Relaxed crystal structures

Be2NI (P-421m), relaxed in r2SCAN+rVV10:
{"group": "P-42_1m", "cell": {"a": 4.103, "c": 8.618}, "sites": [["Be", "4e", 0.2217, 0.7217, 0.0837], ["N", "2a", 0, 0, 0], ["I", "2c", 0, 0.5, 0.3231]]}

Ca2ZrN2 (R-3m), relaxed in r2SCAN+rVV10:
{"group": "R-3m", "cell": {"a": 3.345, "c": 26.661}, "sites": [["Zr", "3a", 0, 0, 0], ["Ca", "6c", 0, 0, 0.2325], ["N", "6c", 0, 0, 0.38]]}

ZrNI (P4/nmm), relaxed in r2SCAN+rVV10:
{"group": "P4/nmm", "origin": 2, "cell": {"a": 3.791, "c": 9.201}, "sites": [["N", "2a", 0.75, 0.25, 0], ["Zr", "2c", 0.25, 0.25, 0.1054], ["I", "2c", 0.25, 0.25, 0.6785]]}

Zr3N3I2 (Immm), relaxed in r2SCAN+rVV10:
{"group": "Immm", "cell": {"a": 4.276, "b": 3.517, "c": 22.081}, "sites": [["Zr", "2a", 0, 0, 0], ["Zr", "4i", 0, 0, 0.4228], ["N", "2b", 0, 0.5, 0.5], ["N", "4j", 0.5, 0, 0.4367], ["I", "4j", 0.5, 0, 0.1801]]}

Ca2NbN2 (R3m), relaxed in r2SCAN+rVV10:
{"group": "R3m", "cell": {"a": 3.211, "c": 26.766}, "sites": [["Nb", "3a", 0, 0, 0], ["N", "3a", 0, 0, 0.3811], ["N", "3a", 0, 0, 0.2856], ["Ca", "3a", 0, 0, 0.7654], ["Ca", "3a", 0, 0, 0.5678]]}
